Relaxed surfaces of Ta5W4 (I4/mmm)

Miller indices refer to the conventional cell with roughly a = 3.2 Å, c = 29.2 Å. A slab's termination, or an adsorbate's site, needn't be the most stable one. Unless it was free, the lattice is the bulk crystal's, which may come from another functional.

A (110) slab (20 Ta and 16 W atoms), relaxed in r2SCAN:
36
Lattice="4.574 0 0 -2.287 14.5683 0 0 0 21.761" pbc="T T F"
Ta 0 0 7.515
W 2.286 1.599 7.516
Ta 0.001 3.202 7.523
W 2.287 4.827 7.517
Ta -0.001 6.369 7.509
Ta 2.288 8.2 7.509
W 0 9.742 7.517
Ta 2.286 11.366 7.523
W 0.001 12.969 7.516
Ta 2.287 0 9.735
W 0 1.608 9.732
Ta 2.287 3.217 9.73
W 0 4.845 9.731
Ta 2.287 6.421 9.721
Ta 0 8.147 9.721
W 2.287 9.724 9.731
Ta 0 11.351 9.73
W 2.287 12.961 9.732
Ta 0 0 12.026
W 2.287 1.608 12.029
Ta 0 3.217 12.031
W 2.287 4.845 12.03
Ta 0 6.421 12.04
Ta 2.287 8.147 12.04
W 0 9.724 12.03
Ta 2.287 11.351 12.031
W 0 12.961 12.029
Ta 2.287 0 14.246
W -0.001 1.599 14.245
Ta 2.288 3.202 14.239
W 0 4.827 14.244
W 2.287 9.742 14.244
Ta -0.001 11.366 14.239
W 2.288 12.969 14.245
Ta 2.286 6.369 14.252
Ta 0.001 8.2 14.252

A (110) slab with H added as an adsorbate (1 H, 40 Ta and 32 W atoms), relaxed in r2SCAN with the first 36 atoms held:
73
Lattice="9.148 0 0 -2.287 14.5683 0 0 0 21.761" pbc="T T F"
Ta 0 0 6.265
Ta 4.574 0 6.265
W 2.286 1.599 6.266
W 6.86 1.599 6.266
Ta 0.001 3.202 6.273
Ta 4.575 3.202 6.273
W 2.287 4.827 6.267
W 6.861 4.827 6.267
Ta -0.001 6.369 6.259
Ta 4.573 6.369 6.259
Ta 2.288 8.2 6.259
Ta 6.862 8.2 6.259
W 0 9.742 6.267
W 4.574 9.742 6.267
Ta 2.286 11.366 6.273
Ta 6.86 11.366 6.273
W 0.001 12.969 6.266
W 4.575 12.969 6.266
Ta 2.287 0 8.485
Ta 6.861 0 8.485
W 0 1.608 8.482
W 4.574 1.608 8.482
Ta 2.287 3.217 8.48
Ta 6.861 3.217 8.48
W 0 4.845 8.481
W 4.574 4.845 8.481
Ta 2.287 6.421 8.471
Ta 6.861 6.421 8.471
Ta 0 8.147 8.471
Ta 4.574 8.147 8.471
W 2.287 9.724 8.481
W 6.861 9.724 8.481
Ta 0 11.351 8.48
Ta 4.574 11.351 8.48
W 2.287 12.961 8.482
W 6.861 12.961 8.482
Ta 0.002 0 10.776
W 2.29 1.608 10.776
W 6.86 1.607 10.776
Ta -0.004 3.215 10.779
Ta 4.574 3.212 10.779
W 2.29 4.847 10.793
W 6.853 4.845 10.78
Ta -0.003 6.419 10.785
Ta 4.574 6.428 10.787
Ta 2.291 8.145 10.782
Ta 6.86 8.145 10.784
W 0.002 9.72 10.775
W 4.574 9.727 10.774
Ta 2.287 11.351 10.779
Ta 6.863 11.353 10.777
W 0 12.959 10.777
W 4.573 12.96 10.776
Ta 2.286 14.566 10.776
Ta 2.288 0.009 12.997
W -0.011 1.605 12.994
W 4.57 1.593 13.002
Ta 2.305 3.193 13.012
Ta 6.86 3.195 12.998
W -0.029 4.828 12.978
W 4.607 4.824 12.988
Ta 2.312 6.377 13.026
Ta 6.851 6.378 13.019
Ta -0.008 8.188 12.997
Ta 4.578 8.207 13
W 2.293 9.727 12.995
W 6.868 9.747 12.988
Ta 0.003 11.359 12.986
Ta 4.569 11.372 12.987
W 2.283 12.965 12.999
W 6.868 12.968 12.999
Ta 4.577 14.56 12.991
H 1.528 4.813 14.078

A (110) slab with H added as an adsorbate (1 H, 40 Ta and 32 W atoms), relaxed in r2SCAN with the first 36 atoms held:
73
Lattice="9.148 0 0 -2.287 14.5683 0 0 0 21.761" pbc="T T F"
Ta 0 0 6.265
Ta 4.574 0 6.265
W 2.286 1.599 6.266
W 6.86 1.599 6.266
Ta 0.001 3.202 6.273
Ta 4.575 3.202 6.273
W 2.287 4.827 6.267
W 6.861 4.827 6.267
Ta -0.001 6.369 6.259
Ta 4.573 6.369 6.259
Ta 2.288 8.2 6.259
Ta 6.862 8.2 6.259
W 0 9.742 6.267
W 4.574 9.742 6.267
Ta 2.286 11.366 6.273
Ta 6.86 11.366 6.273
W 0.001 12.969 6.266
W 4.575 12.969 6.266
Ta 2.287 0 8.485
Ta 6.861 0 8.485
W 0 1.608 8.482
W 4.574 1.608 8.482
Ta 2.287 3.217 8.48
Ta 6.861 3.217 8.48
W 0 4.845 8.481
W 4.574 4.845 8.481
Ta 2.287 6.421 8.471
Ta 6.861 6.421 8.471
Ta 0 8.147 8.471
Ta 4.574 8.147 8.471
W 2.287 9.724 8.481
W 6.861 9.724 8.481
Ta 0 11.351 8.48
Ta 4.574 11.351 8.48
W 2.287 12.961 8.482
W 6.861 12.961 8.482
Ta 0.003 0.001 10.776
W 2.29 1.608 10.777
W 6.862 1.608 10.777
Ta 0.004 3.216 10.777
Ta 4.573 3.214 10.777
W 2.288 4.848 10.779
W 6.86 4.843 10.776
Ta -0.004 6.422 10.785
Ta 4.575 6.419 10.787
Ta 2.292 8.146 10.79
Ta 6.854 8.143 10.783
W -0.001 9.718 10.78
W 4.574 9.729 10.78
Ta 2.29 11.352 10.773
Ta 6.862 11.352 10.777
W 0.003 12.956 10.776
W 4.574 12.963 10.775
Ta 2.288 14.567 10.778
Ta 6.856 0.002 12.995
W 0.008 1.6 12.998
W 4.569 1.6 12.999
Ta 2.293 3.208 12.991
Ta 6.866 3.194 12.986
W -0.004 4.827 12.993
W 4.567 4.822 12.999
Ta 2.295 6.382 13.027
Ta 6.857 6.355 13.013
Ta -0.038 8.191 12.994
Ta 4.624 8.194 13
W 2.305 9.721 13.025
W 6.855 9.755 13.004
Ta -0.004 11.356 12.99
Ta 4.576 11.375 12.993
W 2.296 12.941 12.999
W 6.867 12.972 12.992
Ta 0.008 14.557 12.995
H 1.695 8.158 14.022

A (110) slab with H added as an adsorbate (1 H, 40 Ta and 32 W atoms), relaxed in r2SCAN with the first 36 atoms held:
73
Lattice="9.148 0 0 -2.287 14.5683 0 0 0 21.761" pbc="T T F"
Ta 0 0 6.265
Ta 4.574 0 6.265
W 2.286 1.599 6.266
W 6.86 1.599 6.266
Ta 0.001 3.202 6.273
Ta 4.575 3.202 6.273
W 2.287 4.827 6.267
W 6.861 4.827 6.267
Ta -0.001 6.369 6.259
Ta 4.573 6.369 6.259
Ta 2.288 8.2 6.259
Ta 6.862 8.2 6.259
W 0 9.742 6.267
W 4.574 9.742 6.267
Ta 2.286 11.366 6.273
Ta 6.86 11.366 6.273
W 0.001 12.969 6.266
W 4.575 12.969 6.266
Ta 2.287 0 8.485
Ta 6.861 0 8.485
W 0 1.608 8.482
W 4.574 1.608 8.482
Ta 2.287 3.217 8.48
Ta 6.861 3.217 8.48
W 0 4.845 8.481
W 4.574 4.845 8.481
Ta 2.287 6.421 8.471
Ta 6.861 6.421 8.471
Ta 0 8.147 8.471
Ta 4.574 8.147 8.471
W 2.287 9.724 8.481
W 6.861 9.724 8.481
Ta 0 11.351 8.48
Ta 4.574 11.351 8.48
W 2.287 12.961 8.482
W 6.861 12.961 8.482
Ta 0.002 0.003 10.774
W 2.288 1.605 10.781
W 6.857 1.612 10.78
Ta 0.004 3.216 10.785
Ta 4.567 3.217 10.774
W 6.857 4.844 10.779
W 2.287 4.851 10.781
Ta 0.001 6.422 10.781
Ta 4.574 6.425 10.784
Ta 2.288 8.149 10.782
Ta 6.863 8.145 10.781
W 0 9.721 10.778
W 4.577 9.725 10.776
Ta 2.289 11.352 10.777
Ta 6.864 11.354 10.777
W 0 12.957 10.775
W 4.577 12.962 10.776
Ta 2.287 14.567 10.775
Ta 6.853 0.006 12.996
W 0.01 1.602 13.026
W 4.568 1.592 13.005
Ta 2.329 3.2 12.985
Ta 6.82 3.203 12.981
W 0.008 4.835 13.018
W 4.566 4.842 13.006
Ta 2.288 6.386 13.003
Ta 6.858 6.371 13.003
Ta 0.002 8.184 13.004
Ta 4.577 8.204 12.997
W 2.289 9.741 12.992
W 6.868 9.735 12.992
Ta -0.007 11.364 12.988
Ta 4.586 11.373 12.987
W 2.292 12.958 12.995
W 6.87 12.989 12.999
Ta 0.005 14.559 13
H 8.569 3.208 14.006

A (109) slab (20 Ta and 16 W atoms), relaxed in r2SCAN:
36
Lattice="3.2343 0 0 -1.6172 20.5929 0 0 0 21.8523" pbc="T T F"
Ta 0 4.487 7.488
Ta 1.617 6.968 7.547
W 0 9.188 7.546
W 1.617 2.283 7.583
Ta 1.617 11.46 7.552
W 0 13.739 7.562
Ta 1.617 16.017 7.564
W 0 18.288 7.579
Ta 1.617 20.556 7.571
Ta 0 2.258 9.747
W 0 6.904 9.744
Ta 1.617 4.622 9.776
Ta 1.617 9.183 9.776
W 0 11.46 9.775
Ta 1.617 13.731 9.778
W 0 16.009 9.784
Ta 1.617 18.29 9.799
W 0 20.57 9.792
Ta 1.617 2.333 12.105
W 0 4.614 12.061
Ta 1.617 6.894 12.054
W 0 9.176 12.068
Ta 1.617 11.453 12.074
W 0 13.724 12.078
Ta 1.617 16.002 12.076
W 0 18.281 12.109
Ta 1.617 20.562 12.076
W 0 2.308 14.269
Ta 1.617 4.628 14.281
W 0 6.896 14.273
Ta 1.617 9.167 14.288
W 0 11.446 14.29
Ta 1.617 13.724 14.301
W 0 15.996 14.306
Ta 1.617 18.217 14.305
Ta 1.617 0.105 14.365

A (109) slab with H added as an adsorbate (1 H, 40 Ta and 32 W atoms), relaxed in r2SCAN with the first 36 atoms held:
73
Lattice="6.4686 0 0 -1.6172 20.5929 0 0 0 21.8523" pbc="T T F"
Ta 0 4.487 6.238
Ta 3.234 4.487 6.238
W 1.617 2.283 6.333
W 4.851 2.283 6.333
Ta 1.617 6.968 6.297
Ta 4.851 6.968 6.297
W 0 9.188 6.296
W 3.234 9.188 6.296
Ta 1.617 11.46 6.302
Ta 4.851 11.46 6.302
W 0 13.739 6.312
W 3.234 13.739 6.312
Ta 1.617 16.017 6.314
Ta 4.851 16.017 6.314
W 0 18.288 6.329
W 3.234 18.288 6.329
Ta 1.617 20.556 6.321
Ta 4.851 20.556 6.321
Ta 0 2.258 8.497
Ta 3.234 2.258 8.497
Ta 1.617 4.622 8.526
Ta 4.851 4.622 8.526
W 0 6.904 8.494
W 3.234 6.904 8.494
Ta 1.617 9.183 8.526
Ta 4.851 9.183 8.526
W 0 11.46 8.525
W 3.234 11.46 8.525
Ta 1.617 13.731 8.528
Ta 4.851 13.731 8.528
W 0 16.009 8.534
W 3.234 16.009 8.534
Ta 1.617 18.29 8.549
Ta 4.851 18.29 8.549
W 0 20.57 8.542
W 3.234 20.57 8.542
W 0 4.617 10.808
W 3.235 4.62 10.808
Ta 1.616 6.898 10.8
Ta 4.853 6.899 10.8
W 0 9.176 10.816
W 3.234 9.175 10.816
Ta 1.618 11.453 10.823
Ta 4.851 11.454 10.824
W -0.001 13.722 10.826
W 3.235 13.722 10.826
Ta 1.617 15.997 10.826
Ta 4.851 15.996 10.825
Ta 1.617 20.566 10.824
Ta 4.851 20.567 10.831
Ta 1.621 2.339 10.861
Ta 4.848 2.339 10.861
W 0 18.28 10.863
W 3.234 18.279 10.863
W 3.233 2.332 13.031
W 0.001 2.36 13.013
Ta 1.619 4.648 13.035
Ta 4.852 4.649 13.036
W 0.001 6.908 13.026
W 3.235 6.906 13.022
Ta 1.618 9.169 13.04
Ta 4.85 9.167 13.039
W 0.001 11.444 13.037
W 3.234 11.447 13.043
Ta 1.621 0.115 13.136
Ta 4.849 0.115 13.137
Ta 1.616 13.713 13.051
Ta 4.853 13.718 13.055
W 0 15.979 13.06
W 3.233 15.979 13.058
Ta 1.618 18.191 13.053
Ta 4.849 18.202 13.056
H 4.853 19.904 14.118

A (109) slab with H added as an adsorbate (1 H, 40 Ta and 32 W atoms), relaxed in r2SCAN with the first 36 atoms held:
73
Lattice="6.4686 0 0 -1.6172 20.5929 0 0 0 21.8523" pbc="T T F"
Ta 0 4.487 6.238
Ta 3.234 4.487 6.238
W 1.617 2.283 6.333
W 4.851 2.283 6.333
Ta 1.617 6.968 6.297
Ta 4.851 6.968 6.297
W 0 9.188 6.296
W 3.234 9.188 6.296
Ta 1.617 11.46 6.302
Ta 4.851 11.46 6.302
W 0 13.739 6.312
W 3.234 13.739 6.312
Ta 1.617 16.017 6.314
Ta 4.851 16.017 6.314
W 0 18.288 6.329
W 3.234 18.288 6.329
Ta 1.617 20.556 6.321
Ta 4.851 20.556 6.321
Ta 0 2.258 8.497
Ta 3.234 2.258 8.497
Ta 1.617 4.622 8.526
Ta 4.851 4.622 8.526
W 0 6.904 8.494
W 3.234 6.904 8.494
Ta 1.617 9.183 8.526
Ta 4.851 9.183 8.526
W 0 11.46 8.525
W 3.234 11.46 8.525
Ta 1.617 13.731 8.528
Ta 4.851 13.731 8.528
W 0 16.009 8.534
W 3.234 16.009 8.534
Ta 1.617 18.29 8.549
Ta 4.851 18.29 8.549
W 0 20.57 8.542
W 3.234 20.57 8.542
W 0 4.62 10.812
W 3.234 4.618 10.809
Ta 1.616 6.899 10.802
Ta 4.852 6.9 10.801
W 0 9.177 10.816
W 3.234 9.177 10.814
Ta 1.617 11.456 10.824
Ta 4.851 11.455 10.824
W -0.001 13.723 10.825
W 3.234 13.724 10.825
Ta 1.616 16.003 10.826
Ta 4.851 16 10.824
Ta 1.617 20.553 10.816
Ta 4.852 20.552 10.844
Ta 1.616 2.332 10.859
Ta 4.853 2.332 10.86
W 0 18.279 10.862
W 3.233 18.279 10.862
W 0 2.321 13.019
W 3.233 2.316 13.008
Ta 1.617 4.64 13.029
Ta 4.852 4.641 13.03
W 0 6.912 13.025
W 3.234 6.914 13.021
Ta 1.618 9.169 13.04
Ta 4.849 9.17 13.038
W -0.001 11.448 13.04
W 3.233 11.448 13.04
Ta 1.616 13.725 13.049
Ta 1.638 0.088 13.148
Ta 4.834 0.085 13.147
Ta 4.85 13.722 13.05
W 0.001 15.984 13.061
W 3.231 15.984 13.06
Ta 1.617 18.213 13.064
Ta 4.85 18.176 13.059
H 0 0.805 14.181

A (001) slab with H added as an adsorbate (1 H, 20 Ta and 16 W atoms), relaxed in r2SCAN with the first 20 atoms held:
37
Lattice="6.4686 0 0 0 6.4686 0 0 0 27.725" pbc="T T F"
Ta 0 0 6.334
Ta 3.234 0 6.334
Ta 0 3.234 6.334
Ta 3.234 3.234 6.334
W 1.617 1.617 7.737
W 4.851 1.617 7.737
W 1.617 4.851 7.737
W 4.851 4.851 7.737
Ta 0 0 9.409
Ta 3.234 0 9.409
Ta 0 3.234 9.409
Ta 3.234 3.234 9.409
W 1.617 1.617 11.008
W 4.851 1.617 11.008
W 1.617 4.851 11.008
W 4.851 4.851 11.008
Ta 0 0 12.613
Ta 3.234 0 12.613
Ta 0 3.234 12.613
Ta 3.234 3.234 12.613
W 1.614 1.617 14.22
W 4.855 1.617 14.22
W 1.613 4.851 14.22
W 4.856 4.851 14.22
Ta 0 0.001 15.839
Ta 3.234 0.01 15.821
Ta 0 3.233 15.839
Ta 3.234 3.225 15.821
W 1.608 1.617 17.496
W 4.861 1.617 17.496
W 1.617 4.851 17.474
W 4.852 4.851 17.474
Ta 3.234 0.057 18.861
Ta 3.234 3.178 18.861
Ta 0 3.366 19
Ta 0 6.337 19
H 0 4.851 20.28

A (001) slab with H added as an adsorbate (1 H, 20 Ta and 16 W atoms), relaxed in r2SCAN with the first 20 atoms held:
37
Lattice="6.4686 0 0 0 6.4686 0 0 0 27.725" pbc="T T F"
Ta 0 0 6.334
Ta 3.234 0 6.334
Ta 0 3.234 6.334
Ta 3.234 3.234 6.334
W 1.617 1.617 7.737
W 4.851 1.617 7.737
W 1.617 4.851 7.737
W 4.851 4.851 7.737
Ta 0 0 9.409
Ta 3.234 0 9.409
Ta 0 3.234 9.409
Ta 3.234 3.234 9.409
W 1.617 1.617 11.008
W 4.851 1.617 11.008
W 1.617 4.851 11.008
W 4.851 4.851 11.008
Ta 0 0 12.613
Ta 3.234 0 12.613
Ta 0 3.234 12.613
Ta 3.234 3.234 12.613
W 1.617 1.617 14.227
W 4.851 1.617 14.218
W 1.617 4.851 14.218
W 4.851 4.851 14.225
Ta 0.002 0.002 15.823
Ta 3.232 0.002 15.823
Ta 0.002 3.233 15.824
Ta 3.233 3.233 15.824
W 1.617 1.618 17.5
W 4.851 1.617 17.496
W 1.617 4.851 17.495
W 4.851 4.852 17.485
Ta 3.254 3.252 18.908
Ta 6.449 3.252 18.908
Ta 3.253 6.447 18.904
Ta 6.45 6.447 18.904
H 1.617 1.667 19.411
